Relaxed structures: amorphous Co61Fe18B13Ta8

A learned potential made each cell by melting and quenching, and DFT then relaxed it at 0 K.

A cell of the glass, with its volume free (13 B, 61 Co, 18 Fe and 8 Ta atoms), relaxed in r2SCAN:
100
Lattice="10.2873 0 0 0 10.2873 0 0 0 10.2873" pbc="T T T"
Co 5.934 9.234 0.099
Co 0.347 7.923 0.379
Co 7.253 2.469 0.69
Co 9.045 4.289 0.693
Ta 2.958 9.276 0.702
Co 3.026 1.606 0.768
Co 2.363 4.155 0.981
Co 2.654 6.722 1.033
Co 7.913 10.283 1.043
Co 4.673 3.433 1.065
Ta 6.659 5.141 1.051
Co 5.352 1.054 1.296
Co 5.049 7.215 1.319
Fe 7.635 7.904 1.293
Fe 9.387 1.931 1.459
B 4.021 5.322 1.55
B 1.007 5.762 1.56
Co 0.82 9.457 2.096
Fe 9.157 6.089 2.245
B 8.118 3.423 2.321
Co 0.289 4.046 2.326
Co 5.518 9.266 2.449
Ta 1.322 1.651 2.533
Co 3.419 0.266 2.757
Co 0.895 7.26 2.838
Co 7.473 1.388 2.896
Co 6.054 3.21 2.923
Co 3.59 3.049 3.037
Co 3.172 8.082 3.028
Co 2.498 5.454 3.149
Co 9.534 0.291 3.286
Fe 5.04 5.319 3.276
Co 6.875 6.936 3.254
Co 9.155 8.207 3.386
B 5.043 7.586 3.538
Co 7.763 4.759 3.78
Co 5.336 1.101 3.882
Co 7.274 9.529 3.924
Co 9.338 2.774 3.998
Co 1.564 3.501 4.249
Fe 1.459 9.482 4.338
B 2.006 7.185 4.444
Co 10.062 5.208 4.454
Fe 2.888 1.415 4.666
B 3.522 4.554 4.682
B 8.354 1.041 4.75
Fe 4.234 9.403 4.779
Co 7.065 2.613 4.951
Fe 3.961 6.683 5
Co 4.718 3.081 5.172
Co 8.235 6.655 5.256
Co 0.458 1.347 5.366
Co 0.154 7.433 5.384
Fe 6.137 8.022 5.479
Co 9.279 9.689 5.487
Ta 6.115 5.132 5.627
B 0.208 3.54 5.723
Fe 1.82 5.466 5.72
Fe 6.658 0.184 6.08
Co 8.532 4.067 6.145
Co 2.441 8.02 6.218
Co 4.525 1.08 6.322
Co 2.235 2.894 6.397
B 0.788 9.161 6.389
Co 2.311 0.266 6.634
Co 8.514 1.597 6.736
Co 3.852 4.864 6.722
Co 8.361 8.318 6.997
Co 6.393 2.718 7.141
Co 4.246 9.169 7.133
B 6.808 6.964 7.208
Co 0.211 5.003 7.281
Co 4.851 6.928 7.298
Co 0.146 2.563 7.568
Co 10.242 0.023 7.726
Co 8.429 6.007 7.717
B 8.158 10.174 7.716
Fe 4.097 2.881 7.76
Co 2.45 6.425 7.904
Ta 0.209 7.523 8.058
Co 6.343 8.977 8.057
Fe 6.311 4.966 8.161
Fe 2.012 4.103 8.444
Co 2.079 9.153 8.549
Co 1.988 1.501 8.689
Ta 8.449 3.636 8.762
Ta 4.364 0.57 8.942
Fe 6.865 0.985 8.962
Co 4.145 7.942 9.33
Fe 9.126 1.209 9.371
Co 5.673 3.058 9.395
Co 6.482 6.994 9.397
Fe 8.513 8.949 9.442
Ta 4.12 5.381 9.502
B 2.086 7.374 9.586
B 3.355 3.007 9.712
Co 0.802 5.587 9.844
Co 8.777 6.39 9.99
Fe 0.714 2.869 10.185
Co 0.745 0.193 10.251

A cell of the glass, with its volume free (13 B, 61 Co, 18 Fe and 8 Ta atoms), relaxed in r2SCAN:
100
Lattice="10.3171 0 0 0 10.3171 0 0 0 10.3171" pbc="T T T"
Co 9.955 9.721 0.216
Fe 3.244 4.103 0.318
Co 3.547 8.548 0.277
Co 2.775 1.028 0.412
B 7.596 7.362 0.363
Co 7.316 1.586 0.543
Fe 10.146 1.917 0.459
Co 1.541 6.206 0.469
Co 5.146 0.108 0.567
Co 5.992 3.821 0.627
Co 7.619 9.414 0.564
Co 1.476 8.454 1.445
Co 10.216 4.51 1.613
Co 7.94 4.859 1.551
Co 6.166 6.42 1.627
B 8.567 2.805 1.696
Co 1.815 2.89 1.674
B 4.686 4.898 1.679
Fe 9.13 6.959 1.775
B 6.645 0.235 1.94
Co 1.061 0.473 1.947
Fe 5.378 8.566 1.944
Ta 4.474 2.228 1.994
B 1.927 4.915 2.017
Fe 8.702 0.593 2.449
Ta 3.444 6.774 2.41
Fe 3.182 9.809 2.385
Co 9.987 8.92 2.705
Co 6.868 2.187 2.891
Co 0.926 6.525 2.873
Co 10.251 2.288 2.985
Fe 7.476 8.487 3.026
Co 3.434 4.2 3.139
Co 5.956 4.427 3.197
Co 5.311 0.194 3.392
Co 8.658 3.805 3.523
Co 7.633 6.098 3.597
B 9.671 5.507 3.67
Co 2.238 2.031 3.812
Co 1.047 4.263 3.768
B 4.224 8.589 3.827
Co 5.437 6.85 4.23
Ta 0.628 0.196 4.446
Co 9.507 7.456 4.382
Fe 1.852 8.119 4.399
Fe 4.546 2.155 4.607
Co 8.678 1.616 4.726
Co 3.21 10.282 4.687
Co 8.547 9.618 4.768
Co 3.066 6.021 4.878
Co 6.056 9.046 4.971
Fe 6.932 3.26 5.073
Co 4.852 4.511 5.313
Co 2.676 3.684 5.426
B 6.665 5.597 5.434
Co 6.528 0.951 5.513
Co 8.626 5.106 5.522
Co 0.612 5.97 5.503
Co 0.049 3.04 5.577
Co 7.609 7.549 5.762
Co 3.963 8.204 5.788
Co 2.206 1.649 6.402
Co 4.538 0.201 6.549
Co 10.161 8.433 6.485
Co 10.116 0.746 6.716
B 9.267 6.612 6.712
Co 2.236 6.992 6.85
Ta 2.013 9.522 6.88
Co 8.166 2.231 6.999
Fe 5.014 2.508 7.006
B 3.52 4.707 6.996
Co 8.04 9.964 6.962
Co 6.722 4.297 7.089
Co 1.368 4.416 7.126
Ta 5.14 6.397 7.09
B 7.603 6.096 7.154
Co 5.984 8.837 7.368
Fe 9.094 4.595 7.813
Co 0.364 6.325 8.133
Fe 0.118 2.598 8.154
B 10.067 9.686 8.236
Fe 2.821 2.922 8.311
Co 3.839 8.253 8.28
Ta 8.438 7.979 8.542
Fe 6.373 0.442 8.641
Co 3.769 0.198 8.736
Co 4.808 4.322 8.692
Co 2.732 5.677 8.712
Co 6.886 2.815 8.802
Co 1.218 0.696 8.892
Co 8.79 0.865 9.031
Ta 1.298 8.272 9.272
Ta 6.984 5.539 9.38
Fe 4.813 2.144 9.687
Co 0.856 4.259 9.652
Fe 5.868 8.198 9.689
B 1.663 2.474 9.945
Co 8.678 3.545 10.029
Co 9.408 5.966 10.059
Fe 4.45 6.248 10.206

A cell of the glass, with its volume free (13 B, 61 Co, 18 Fe and 8 Ta atoms), relaxed in r2SCAN:
100
Lattice="10.2958 0 0 0 10.2958 0 0 0 10.2958" pbc="T T T"
B 1.904 7.707 0.112
Ta 3.365 9.659 0.191
Co 2.99 5.823 0.268
Co 0.849 9.679 0.261
Fe 7.628 1.369 0.372
Co 3.733 1.948 0.478
Fe 7.147 8.964 0.676
Ta 9.721 7.703 0.768
Ta 0.054 2.548 1.194
Co 0.934 5.165 1.323
Fe 6.926 4.123 1.376
Co 4.486 4.281 1.356
Fe 4.282 7.466 1.382
Co 7.614 6.587 1.494
Co 9.229 0.114 1.6
Co 9.07 4.644 1.662
Co 1.665 0.811 1.817
Co 5.797 1.9 1.836
Co 5.343 9.711 1.922
Co 1.778 7.275 2.06
B 7.26 0.243 2.188
B 6.226 7.84 2.19
Co 2.359 3.422 2.322
B 3.009 5.586 2.285
Co 3.752 0.988 2.723
Co 5.621 5.973 2.699
B 4.312 2.891 2.773
Co 3.081 9.089 2.845
Co 8.021 8.563 2.93
Co 0.463 9.107 2.857
Ta 8.011 2.378 3.103
Co 9.745 6.737 3.074
B 1.332 2.162 3.378
Co 0.01 3.79 3.546
Co 7.815 5.138 3.6
Fe 10.02 1.084 3.744
B 8.219 0.077 3.76
Co 3.85 4.583 3.826
Co 1.516 5.485 3.828
Co 3.575 6.999 3.812
Co 6.204 0.59 3.905
Co 5.969 3.68 3.89
Co 5.516 8.424 4.005
Co 1.911 0.294 4.254
Fe 1.575 7.838 4.627
Fe 4.39 1.991 4.718
Co 2.305 3.105 4.897
Co 7.451 7.268 4.921
B 7.177 9.391 4.989
Fe 9.545 5.73 5.104
Fe 5.306 6.143 5.135
Ta 9.549 8.873 5.177
Co 3.721 9.382 5.173
Co 8.924 3.291 5.365
Fe 8.235 0.944 5.768
Co 2.799 5.531 5.765
Co 0.67 1.567 5.853
Co 6.436 2.557 5.898
Co 7.175 4.934 5.95
Co 5.612 0.285 6.132
Fe 4.522 4.018 6.297
Fe 0.742 4.284 6.264
Co 3.005 1.117 6.354
B 8.665 6.999 6.486
Co 5.459 8.182 6.506
Co 1.564 9.563 6.485
Co 0.693 6.785 6.685
Co 3.084 7.637 6.679
B 7.891 3.203 7.13
Co 7.609 9.071 7.127
Co 9.805 10.197 7.406
Fe 9.683 2.363 7.526
Fe 2.356 3.155 7.463
Fe 9.026 5.032 7.537
Co 4.825 6.087 7.504
Co 7.144 6.603 7.812
Co 3.808 9.654 7.907
Ta 4.671 1.884 8.001
Co 6.366 4.099 8.016
Co 2.466 5.423 8.035
B 5.842 10.023 7.967
Co 7.29 1.356 8.061
Co 9.38 7.542 8.242
Fe 1.37 8.514 8.549
Ta 1.724 1.056 8.784
Co 0.33 3.824 9.015
Co 3.524 7.425 9.04
Co 5.737 8.271 9.012
Co 4.174 4.217 9.052
B 7.125 9.884 9.093
Co 8.252 3.343 9.407
Fe 0.781 6.124 9.357
Co 9.675 1.216 9.519
Co 8.947 9.405 9.454
B 7.73 7.428 9.637
Co 8.689 5.582 9.817
Co 5.524 0.445 9.889
Co 5.896 2.922 9.979
Ta 5.875 5.893 10.024
Fe 2.265 3.542 10.122

A cell of the glass, with its volume free (13 B, 61 Co, 18 Fe and 8 Ta atoms), relaxed in r2SCAN:
100
Lattice="10.2904 0 0 0 10.2904 0 0 0 10.2904" pbc="T T T"
Co 1.829 4.493 0.077
Co 8.376 9.966 0.241
Fe 2.294 7.238 0.523
Co 4.832 7.165 0.548
B 6.812 6.578 0.606
Fe 10.227 8.311 0.574
Co 0.279 0.771 0.706
Co 8.543 3.561 0.83
Co 10.054 5.773 0.783
B 2.499 0.522 0.957
Co 6.232 0.686 1.136
Co 4.045 9.301 1.114
Fe 2.584 2.575 1.292
Co 4.91 2.905 1.381
Co 3.907 5.178 1.448
Co 6.585 8.547 1.528
Co 0.339 3.078 1.603
B 6.872 2.686 1.713
Co 6.818 4.806 1.719
B 4.205 0.91 1.818
Co 8.517 1.455 1.878
Co 1.636 9.172 1.945
Co 8.315 6.965 2.05
Co 1.722 5.187 2.29
Co 3.376 7.483 2.565
Co 5.636 6.6 2.738
Co 1.32 0.991 2.821
Ta 9.152 9.473 2.757
B 3.297 3.848 2.948
Fe 0.661 7.269 2.861
Ta 9.486 4.936 3.009
Co 5.392 9.794 3.206
Co 5.865 1.773 3.278
Fe 3.551 1.889 3.444
Co 7.799 3.138 3.445
Fe 5.349 4.12 3.454
Co 3.136 9.723 3.681
Fe 1.365 3.329 3.806
Co 7.143 8.197 3.844
Co 9.778 1.77 3.929
Co 3.304 5.635 4.022
Co 7.332 5.61 4.109
Co 7.555 0.554 4.221
Co 4.742 7.745 4.524
Co 0.89 5.645 4.743
Co 9.159 7.226 4.679
Fe 0.601 9.367 4.677
Fe 2.418 7.721 4.971
Co 1.977 1.101 5.141
B 8.314 2.191 5.32
Fe 9.224 4.017 5.283
B 8.259 9.139 5.339
Co 4.86 1.219 5.356
Co 6.516 3.305 5.537
Ta 3.473 3.441 5.467
Co 5.196 5.443 5.484
Fe 5.991 9.363 5.606
B 1.236 4.036 5.86
Co 9.356 0.533 5.987
B 7.461 5.056 6
Co 6.752 7.139 6.032
Co 3.414 9.603 6.005
Co 0.57 7.323 6.388
B 9.602 8.864 6.503
Fe 7.107 1.046 6.608
Fe 2.463 5.767 6.585
Co 0.637 2.288 6.724
Fe 4.379 7.236 6.855
Co 1.259 9.978 7.054
Co 0.018 4.799 7.178
Fe 3.154 1.605 7.296
Ta 8.626 6.591 7.411
Co 4.376 4.503 7.536
Co 7.77 9.175 7.523
Co 5.467 2.446 7.645
B 5.887 8.437 7.588
Co 5.152 10.269 7.608
Ta 8.3 3.191 7.667
Co 6.532 4.887 7.703
Co 2.286 7.983 7.807
Fe 2.038 3.828 7.986
B 3.073 9.972 8.092
Ta 9.735 0.657 8.462
Co 10.103 8.519 8.5
Co 6.249 6.92 8.749
Co 7.096 0.941 8.925
Ta 0.781 6.232 8.897
Co 4.138 8.463 9.015
Fe 3.473 5.978 9.052
Co 1.809 1.752 9.311
Co 10.21 3.44 9.375
Co 3.815 3.463 9.547
Ta 4.326 0.977 9.746
Co 8.069 5.257 9.66
Co 6.251 9.179 9.655
Co 1.865 9.543 9.713
Co 8.285 7.618 9.838
Fe 6.543 2.979 9.863
B 8.661 1.912 10.009
Co 5.519 5.044 10.009
